Relaxed structures: P63/mmc AuSn(10-10) on P-6m2 NbN(10-10)

2 cells of AuSn(10-10) on 6 of NbN(10-10), with [0001] along [0001]; the film is strained by +2.9% and +2.0% in the plane and −3.1% along its normal. The learned potential PET-MAD placed the film on the substrate, for up to three pairs of terminations. DFT then relaxed up to 6 Å on each side of the interface, with the rest of the substrate held and the rest of the film rigid, and the same atoms of each slab alone.

The interface (16 Au, 30 N, 30 Nb and 16 Sn atoms), relaxed in r2SCAN+rVV10:
92
Lattice="5.7455 0 0 0 8.8442 0 0 0 40.32" pbc="T T F"
Nb 0 2.946 7.283
Nb 2.872 2.946 7.283
Nb 0 5.895 7.283
Nb 2.872 5.895 7.283
Nb 0 8.843 7.283
Nb 2.872 8.843 7.283
N 1.434 1.471 8.125
N 4.307 1.471 8.125
N 1.434 4.419 8.125
N 4.307 4.419 8.125
N 1.434 7.367 8.125
N 4.307 7.367 8.125
Nb 2.872 1.473 9.81
Nb 5.744 1.473 9.81
Nb 2.872 4.421 9.81
Nb 5.744 4.421 9.81
Nb 2.872 7.369 9.81
Nb 5.744 7.369 9.81
N 1.434 2.947 10.671
N 4.306 2.947 10.671
N 1.434 5.895 10.671
N 4.306 5.895 10.671
N 1.434 8.843 10.671
N 4.306 8.843 10.671
Nb 0 0 12.374
Nb 2.873 0 12.374
Nb 0 2.948 12.374
Nb 2.873 2.948 12.374
Nb 0 5.896 12.374
Nb 2.873 5.896 12.374
N 1.436 1.474 13.225
N 4.309 1.474 13.225
N 1.436 4.422 13.225
N 4.309 4.422 13.225
N 1.436 7.37 13.225
N 4.309 7.37 13.225
Nb 0.001 1.48 14.936
Nb 2.871 1.48 14.936
Nb 0.001 4.416 14.936
Nb 2.871 4.416 14.936
Nb 0.001 7.37 14.922
Nb 2.871 7.37 14.922
N 1.436 0.008 15.775
N 4.308 0.002 15.761
N 1.436 2.948 15.82
N 4.308 2.948 15.786
N 1.436 5.889 15.775
N 4.308 5.894 15.761
Nb 2.904 2.949 17.54
Nb 5.712 2.949 17.54
Nb 2.89 5.915 17.488
Nb 5.726 5.915 17.487
Nb 2.89 8.827 17.488
Nb 5.725 8.826 17.487
N 4.308 1.469 18.123
N 4.308 4.428 18.123
N 1.435 7.37 18.103
N 4.308 7.371 18.086
N 1.434 1.445 18.228
N 1.434 4.452 18.228
Sn 1.419 0.861 20.349
Sn 1.419 5.039 20.349
Au 2.863 7.372 21.174
Au 5.712 7.372 21.167
Au 2.9 2.95 21.386
Au 5.674 2.95 21.372
Sn 4.287 0.676 22.307
Sn 4.287 5.224 22.307
Sn 1.411 7.372 23.71
Sn 1.407 2.949 23.858
Au 2.86 0.719 24.805
Au 5.705 0.717 24.808
Au 2.86 5.18 24.805
Au 5.705 5.182 24.808
Sn 4.283 2.95 25.969
Sn 4.283 7.372 25.969
Sn 1.411 0.737 27.286
Sn 1.411 5.159 27.286
Au 2.85 2.949 28.446
Au 5.722 2.95 28.446
Au 2.85 7.371 28.446
Au 5.722 7.372 28.446
Sn 4.285 0.739 29.512
Sn 4.285 5.161 29.512
Sn 1.417 2.956 30.976
Sn 1.417 7.378 30.976
Au 2.84 0.745 31.984
Au 5.731 0.747 31.978
Au 2.84 5.167 31.984
Au 5.731 5.17 31.978
Sn 4.287 2.959 33.036
Sn 4.287 7.381 33.036

The strained slab of P63/mmc AuSn(10-10) alone (16 Au and 16 Sn atoms), relaxed in r2SCAN+rVV10:
32
Lattice="5.7455 0 0 0 8.8442 0 0 0 25.92" pbc="T T F"
Sn 1.4 0.745 6.505
Sn 1.4 5.167 6.505
Au 2.843 2.955 7.608
Au 5.703 2.955 7.607
Au 2.843 7.378 7.608
Au 5.703 7.377 7.607
Sn 4.274 0.744 8.59
Sn 4.274 5.166 8.59
Sn 1.399 2.949 10.06
Sn 1.399 7.371 10.06
Au 2.854 0.738 11.146
Au 5.688 0.738 11.147
Au 2.854 5.16 11.146
Au 5.688 5.16 11.147
Sn 4.27 2.948 12.292
Sn 4.27 7.37 12.292
Sn 1.398 0.735 13.609
Sn 1.398 5.157 13.609
Au 2.838 2.948 14.769
Au 5.71 2.948 14.769
Au 2.838 7.37 14.769
Au 5.71 7.37 14.769
Sn 4.272 0.738 15.834
Sn 4.272 5.16 15.834
Sn 1.404 2.955 17.299
Sn 1.404 7.377 17.299
Au 2.827 0.743 18.306
Au 5.718 0.746 18.301
Au 2.827 5.165 18.306
Au 5.718 5.168 18.301
Sn 4.274 2.958 19.359
Sn 4.274 7.38 19.359
